Relaxed surfaces of MgF2 (I41/amd)

Miller indices refer to the conventional cell with roughly a = 3.9 Å, c = 9.3 Å. A slab's termination, or an adsorbate's site, needn't be the most stable one. Unless it was free, the lattice is the bulk crystal's, which may come from another functional.

A (101) slab (16 F and 8 Mg atoms), relaxed in r2SCAN+rVV10:
24
Lattice="3.871 0 0 -1.9355 5.1176 0 0 0 27.4866" pbc="T T F"
F 1.936 2 7.221
F 0 4.133 7.908
Mg 1.936 3.699 8.016
F 0 0.447 8.689
Mg 1.936 0.857 8.766
F 1.936 2.689 9.661
F 1.936 0.373 10.716
Mg 1.936 2.206 11.55
F 0 2.535 11.679
F 1.936 4.085 12.262
Mg 0 4.412 12.378
F 1.936 1.126 13.176
F 0 3.982 14.31
Mg 1.936 0.695 15.109
F 0 1.023 15.225
F 1.936 2.573 15.808
Mg 0 2.902 15.937
F 0 4.734 16.771
F 0 2.419 17.826
Mg 0 4.25 18.72
F 1.936 4.661 18.798
Mg 0 1.409 19.471
F 1.936 0.975 19.579
F 0 3.108 20.265

A (001) slab (12 F and 6 Mg atoms), relaxed in r2SCAN+rVV10:
18
Lattice="3.871 0 0 0 3.871 0 0 0 26.8814" pbc="T T F"
F 0 0 7.094
Mg 0 1.936 7.537
F 1.936 1.936 7.859
F 0 1.936 9.532
Mg 1.936 1.936 9.884
F 1.936 0 10.246
F 1.936 1.936 11.895
Mg 1.936 0 12.255
F 0 0 12.616
F 1.936 0 14.266
Mg 0 0 14.626
F 0 1.936 14.987
F 0 0 16.636
Mg 0 1.936 16.997
F 1.936 1.936 17.349
F 0 1.936 19.022
Mg 1.936 1.936 19.345
F 1.936 0 19.787

A (213) slab (28 F and 14 Mg atoms), relaxed in r2SCAN+rVV10:
42
Lattice="5.4714 0 0 1.3694 8.5468 0 0 0 25.7401" pbc="T T F"
F 2.559 7.581 7.251
F 3.903 0.169 7.618
Mg 4.153 7.293 8.215
Mg 1.418 8.384 8.534
F 1.126 4.117 8.777
F 3.838 5.427 8.913
F 5.886 6.868 9.186
F 3.146 8.187 9.609
Mg 2.743 4.002 9.715
Mg 5.55 5.162 10.009
F 5.19 0.984 10.136
F 2.438 2.222 10.508
F 4.475 3.659 10.632
F 1.809 5.007 11.069
Mg 1.401 0.68 11.194
Mg 4.145 1.945 11.52
F 5.105 6.145 11.707
F 3.154 0.359 12.108
F 2.347 7.553 12.14
F 0.398 1.742 12.508
Mg 1.354 5.953 12.716
Mg 4.108 7.198 13.024
F 3.694 2.862 13.232
F 0.939 4.245 13.632
F 3.115 5.598 13.6
F 5.829 7.005 14.034
Mg 5.419 2.659 14.22
Mg 2.692 3.924 14.546
F 3.653 8.144 14.671
F 5.089 0.945 15.108
F 1.655 2.382 15.232
F 4.374 3.62 15.604
Mg 5.383 7.989 15.731
Mg 1.35 0.602 16.025
F 2.316 4.964 16.131
F 5.047 6.283 16.554
F 1.624 7.724 16.827
F 2.967 0.487 16.963
Mg 4.045 4.767 17.206
Mg 1.309 5.858 17.525
F 5.661 4.435 18.122
F 2.903 5.57 18.489

A (112) slab (20 F and 10 Mg atoms), relaxed in r2SCAN+rVV10:
30
Lattice="5.4744 0 0 0 5.4714 0 0 0 25.8112" pbc="T T F"
F 5.403 1.19 7.229
F 4.177 3.926 7.229
Mg 4.233 0.062 8.215
Mg 5.347 2.798 8.215
F 4.076 1.798 9.267
F 0.03 4.534 9.267
F 1.384 2.438 9.472
F 2.722 5.174 9.472
Mg 2.694 1.401 10.547
Mg 1.412 4.137 10.547
F 1.354 0.399 11.547
F 2.752 3.135 11.547
F 4.074 0.99 11.914
F 0.032 3.726 11.914
Mg 4.128 2.73 12.906
Mg 5.452 5.465 12.906
F 0.032 1.734 13.897
F 4.074 4.469 13.897
F 2.752 2.324 14.264
F 1.354 5.06 14.264
Mg 1.412 1.323 15.264
Mg 2.694 4.058 15.264
F 2.722 0.285 16.339
F 1.384 3.021 16.339
F 0.03 0.925 16.544
F 4.076 3.661 16.544
Mg 5.347 2.661 17.596
Mg 4.233 5.397 17.596
F 4.177 1.533 18.582
F 5.403 4.269 18.582

A (118) slab (40 F and 20 Mg atoms), relaxed in r2SCAN+rVV10:
60
Lattice="5.4744 0 0 2.7372 11.9299 0 0 0 26.1615" pbc="T T F"
F 5.489 2.727 7.365
F 3.091 11.702 7.488
Mg 4.649 1.141 7.874
F 2.947 0.37 8.339
F 5.672 9.499 8.535
Mg 4.328 10.798 8.605
F 4.319 5.158 8.686
Mg 5.427 3.709 9.03
F 2.85 9.809 9.434
F 4.265 2.195 9.49
Mg 6.866 8.465 9.606
F 2.592 7.055 9.71
F 1.475 2.734 9.832
Mg 2.715 1.257 10.203
F 4.05 11.837 10.286
Mg 4.016 5.995 10.406
F 5.399 7.427 10.368
F 5.465 4.568 10.838
F 4.034 0.072 11.051
Mg 2.722 10.665 11.251
F 2.743 4.812 11.447
F 6.833 9.265 11.435
Mg 1.343 3.48 11.73
F 2.672 2.027 12.006
F 4.141 9.614 12.063
Mg 5.424 8.123 12.232
F 4.048 6.77 12.371
F 5.441 2.34 12.585
Mg 4.082 0.938 12.903
F 6.8 6.998 13.105
F 2.78 11.51 13.056
Mg 2.761 5.641 13.259
F 1.402 4.238 13.577
F 5.532 11.738 13.79
Mg 4.156 10.385 13.929
F 5.439 8.895 14.099
F 4.171 4.552 14.156
Mg 5.5 3.098 14.431
F 4.1 1.767 14.714
F 2.748 9.243 14.726
Mg 6.858 7.844 14.911
F 2.809 6.507 15.11
F 1.378 2.011 15.323
Mg 2.828 0.584 15.755
F 4.181 11.082 15.794
F 5.53 6.671 15.875
Mg 4.128 5.322 15.958
F 5.368 3.845 16.33
F 6.988 11.454 16.451
Mg 2.714 10.043 16.556
F 2.578 4.384 16.672
F 6.73 8.7 16.727
Mg 1.416 2.87 17.131
F 2.524 1.421 17.475
Mg 5.252 7.711 17.557
F 3.909 9.009 17.627
F 3.896 6.209 17.822
Mg 2.194 5.438 18.288
F 6.49 6.807 18.673
F 1.354 3.852 18.797

A (102) slab (28 F and 14 Mg atoms), relaxed in r2SCAN+rVV10:
42
Lattice="3.871 0 0 0 12.2357 0 0 0 25.8562" pbc="T T F"
F 0 5.913 7.271
F 1.936 3.979 8.256
Mg 0 4.389 8.432
Mg 0 7.32 8.501
F 1.936 7.783 8.524
F 1.936 10.821 8.744
F 0 8.913 9.701
F 0 5.911 9.815
Mg 1.936 9.272 9.891
F 0 0.431 10.013
Mg 1.936 12.203 9.998
F 0 3.386 10.176
F 1.936 1.557 11.191
F 1.936 10.772 11.283
Mg 0 1.888 11.417
Mg 0 4.903 11.473
F 1.936 8.255 11.626
F 1.936 5.156 11.701
F 0 3.389 12.745
F 0 6.483 12.704
Mg 1.936 6.755 12.9
Mg 1.936 9.748 12.956
F 0 0.878 13.112
F 0 10.019 13.152
F 1.936 8.248 14.23
F 1.936 11.347 14.155
Mg 0 2.379 14.439
Mg 0 11.6 14.383
F 1.936 5.731 14.573
F 1.936 2.71 14.665
F 0 0.881 15.68
F 0 3.836 15.843
Mg 1.936 4.3 15.858
Mg 1.936 7.231 15.966
F 0 10.592 16.041
F 0 7.59 16.155
F 1.936 5.682 17.112
F 1.936 8.72 17.332
Mg 0 9.183 17.356
Mg 0 12.114 17.424
F 1.936 0.288 17.6
F 0 10.59 18.585

A (109) slab (44 F and 22 Mg atoms), relaxed in r2SCAN+rVV10:
66
Lattice="3.871 0 0 -1.9355 18.0523 0 0 0 26.949" pbc="T T F"
F 0 0.508 7.168
Mg 1.936 0.678 7.539
F 1.936 2.608 7.478
F 1.936 14.825 8.113
F 0 16.908 8.363
Mg 0 14.95 8.521
F 1.936 11.075 9.126
Mg 1.936 3.017 9.294
F 0 13.151 9.34
Mg 0 11.199 9.537
F 1.936 1.121 9.558
F 0 3.411 9.583
F 1.936 7.319 10.145
Mg 0 17.385 10.314
F 0 9.416 10.371
F 0 15.44 10.463
Mg 0 7.473 10.574
F 1.936 17.479 10.678
F 1.936 3.627 11.194
Mg 0 13.673 11.294
F 0 5.703 11.414
F 0 11.721 11.467
Mg 0 3.753 11.578
F 1.936 13.766 11.655
Mg 0 9.959 12.327
F 0 17.943 12.264
F 0 1.965 12.412
F 0 8.002 12.5
Mg 1.936 18.047 12.589
F 1.936 10.05 12.68
F 0 14.214 13.24
Mg 0 6.235 13.366
F 1.936 16.268 13.447
F 0 4.268 13.502
Mg 1.936 14.301 13.583
F 1.936 6.322 13.709
F 0 10.486 14.269
Mg 0 2.489 14.361
F 1.936 12.534 14.449
F 0 0.519 14.537
Mg 1.936 10.577 14.622
F 1.936 2.593 14.685
F 0 6.77 15.294
Mg 1.936 16.783 15.371
F 1.936 8.815 15.482
F 1.936 14.833 15.535
Mg 1.936 6.863 15.655
F 0 16.909 15.755
F 0 3.057 16.271
Mg 1.936 13.063 16.375
F 1.936 5.096 16.486
Mg 1.936 3.151 16.635
F 1.936 11.12 16.578
F 0 13.217 16.804
F 1.936 1.362 17.391
Mg 1.936 9.337 17.412
F 1.936 17.125 17.366
F 1.936 7.385 17.609
Mg 0 17.519 17.655
F 0 9.461 17.823
Mg 1.936 5.586 18.428
F 1.936 3.628 18.586
F 0 5.711 18.836
Mg 1.936 1.806 19.41
F 0 17.928 19.471
F 0 1.976 19.781

A (312) slab (36 F and 18 Mg atoms), relaxed in r2SCAN+rVV10:
54
Lattice="5.4714 0 0 -0.0061 10.9473 0 0 0 24.8072" pbc="T T F"
F 2.773 5.818 6.874
F 1.207 3.236 7.187
Mg 2.807 4.069 7.702
Mg 4.129 6.682 7.832
F 3.893 2.482 8.14
F 0.193 7.693 8.092
F 4.596 4.889 8.255
F 2.516 10.784 8.417
Mg 0.175 3.356 8.799
Mg 4.094 0.71 8.966
F 0.401 1.525 9.383
F 1.874 4.308 9.396
F 5.136 10.093 9.443
F 3.611 7.356 9.531
Mg 5.451 8.219 9.961
Mg 1.433 10.925 10.008
F 3.135 0.946 10.613
F 1.695 9.072 10.577
F 5.161 3.874 10.68
F 0.956 6.654 10.706
Mg 1.373 4.801 11.237
Mg 2.688 7.533 11.254
F 3.119 5.667 11.703
F 4.444 8.424 11.667
F 1.008 0.479 11.902
F 2.355 3.245 11.922
Mg 4.126 4.085 12.34
Mg 2.706 1.386 12.467
F 4.477 2.226 12.885
F 0.352 4.992 12.906
F 2.381 7.995 13.14
F 3.707 10.752 13.104
Mg 5.459 0.67 13.57
Mg 4.138 8.886 13.553
F 1.67 1.597 14.127
F 0.398 9.765 14.102
F 3.697 4.525 14.194
F 5.131 7.347 14.23
Mg 5.392 5.494 14.8
Mg 1.375 8.2 14.846
F 3.215 9.062 15.277
F 4.958 1.163 15.411
F 0.959 3.947 15.424
F 1.689 6.326 15.364
Mg 2.737 4.761 15.841
Mg 1.186 2.116 16.008
F 4.309 5.634 16.39
F 2.235 0.582 16.552
F 2.939 2.99 16.667
F 1.161 8.726 16.715
Mg 2.696 9.737 16.976
Mg 4.025 1.402 17.105
F 0.154 2.235 17.62
F 4.052 10.601 17.934

A (118) slab (40 F and 20 Mg atoms), relaxed in r2SCAN+rVV10:
60
Lattice="5.4744 0 0 2.7372 11.9299 0 0 0 25.0745" pbc="T T F"
F 4.479 1.277 7.165
F 6.655 10.264 7.473
F 2.339 6.152 7.667
Mg 7.882 11.605 7.771
F 2.772 3.222 8.04
Mg 1.574 4.57 8.206
F 4.07 10.851 8.29
F 4.074 8.094 8.634
Mg 5.403 9.365 8.563
F 5.475 3.663 8.754
Mg 4.112 2.189 8.862
F 5.359 0.696 9.439
Mg 2.767 6.955 9.4
F 6.79 8.287 9.381
F 2.706 1.102 9.843
F 1.468 5.435 9.942
Mg 4.145 11.632 10.193
F 4.151 5.824 10.348
F 5.54 10.268 10.326
Mg 5.44 4.388 10.672
F 4.062 3.019 10.752
F 2.805 10.464 11.02
Mg 6.88 9.081 11.204
F 2.771 7.709 11.335
F 1.297 3.217 11.543
Mg 2.77 1.904 11.7
F 1.444 0.468 12.01
F 5.487 7.98 12.05
Mg 4.085 6.593 12.208
F 5.396 5.148 12.512
F 4.185 0.811 12.563
Mg 2.758 11.297 12.867
F 6.831 9.909 13.025
F 2.662 5.491 13.065
Mg 1.336 4.055 13.375
F 2.809 2.743 13.532
F 4.072 10.18 13.74
Mg 5.437 8.808 13.871
F 4.038 7.425 14.055
F 5.518 2.94 14.323
Mg 4.14 1.571 14.402
F 5.429 0.135 14.726
F 6.777 7.621 14.748
Mg 2.698 6.257 14.882
F 2.638 0.524 15.132
F 1.4 4.857 15.232
F 4.222 5.263 15.636
F 5.527 9.602 15.693
Mg 4.076 10.935 15.674
Mg 5.468 3.771 16.212
F 4.105 2.297 16.32
F 2.769 9.795 16.441
Mg 6.915 8.524 16.511
F 2.773 7.038 16.784
Mg 2.531 1.389 16.869
F 1.334 2.738 17.035
Mg 4.436 6.284 17.304
F 4.504 11.737 17.408
F 5.662 7.625 17.601
F 5.101 4.682 17.909

A (107) slab (32 F and 16 Mg atoms), relaxed in r2SCAN+rVV10:
48
Lattice="3.871 0 0 -1.9355 14.3529 0 0 0 25.5385" pbc="T T F"
F 0 0.651 7.167
F 1.936 2.767 7.328
Mg 1.936 0.845 7.52
F 1.936 11.336 8.379
F 0 13.435 8.469
Mg 0 11.492 8.774
Mg 1.936 3.301 9.11
F 0 3.714 9.376
F 1.936 1.429 9.503
F 1.936 7.638 9.654
F 0 9.757 9.725
Mg 0 7.832 10.066
Mg 0 14.049 10.378
F 0 12.122 10.672
F 1.936 14.167 10.734
F 1.936 4.035 10.971
F 0 6.12 11.04
Mg 0 4.193 11.34
Mg 0 10.43 11.646
F 0 8.493 11.948
F 1.936 10.546 11.996
F 1.936 0.397 12.28
F 0 2.468 12.296
Mg 0 0.505 12.601
Mg 0 6.795 12.938
F 0 4.832 13.243
F 1.936 6.903 13.259
F 0 11.107 13.543
F 1.936 13.16 13.591
Mg 1.936 11.223 13.893
Mg 0 3.107 14.199
F 0 1.18 14.499
F 1.936 3.265 14.567
F 0 7.486 14.804
F 1.936 9.53 14.866
Mg 1.936 7.603 15.16
Mg 1.936 13.82 15.472
F 1.936 11.896 15.813
F 0 14.015 15.885
F 1.936 5.871 16.035
F 0 3.586 16.163
Mg 1.936 3.999 16.428
Mg 1.936 10.161 16.765
F 1.936 8.218 17.069
F 0 10.317 17.159
Mg 1.936 6.455 18.018
F 1.936 4.533 18.211
F 0 6.649 18.372

A (103) slab (20 F and 10 Mg atoms), relaxed in r2SCAN+rVV10:
30
Lattice="3.871 0 0 -1.9355 7.4939 0 0 0 26.6114" pbc="T T F"
F 0 4.793 7.266
F 1.936 2.717 7.852
Mg 0 3.067 8.107
Mg 0 5.925 8.747
F 1.936 6.391 8.858
F 0 1.753 9.616
F 0 4.299 9.768
F 0 7.241 10.247
Mg 0 0.027 10.537
Mg 0 2.986 11.197
F 1.936 3.2 11.489
F 1.936 6.214 12.033
F 0 1.253 12.11
F 0 4.273 12.749
Mg 1.936 4.499 13.007
Mg 1.936 7.474 13.605
F 1.936 0.206 13.862
F 1.936 3.226 14.502
F 1.936 5.759 14.579
F 0 1.279 15.122
Mg 1.936 1.493 15.414
Mg 1.936 4.452 16.075
F 0 4.732 16.365
F 1.936 0.18 16.843
F 1.936 2.726 16.996
F 1.936 5.581 17.754
Mg 0 6.048 17.865
Mg 1.936 1.412 18.504
F 0 1.761 18.759
F 0 7.18 19.345
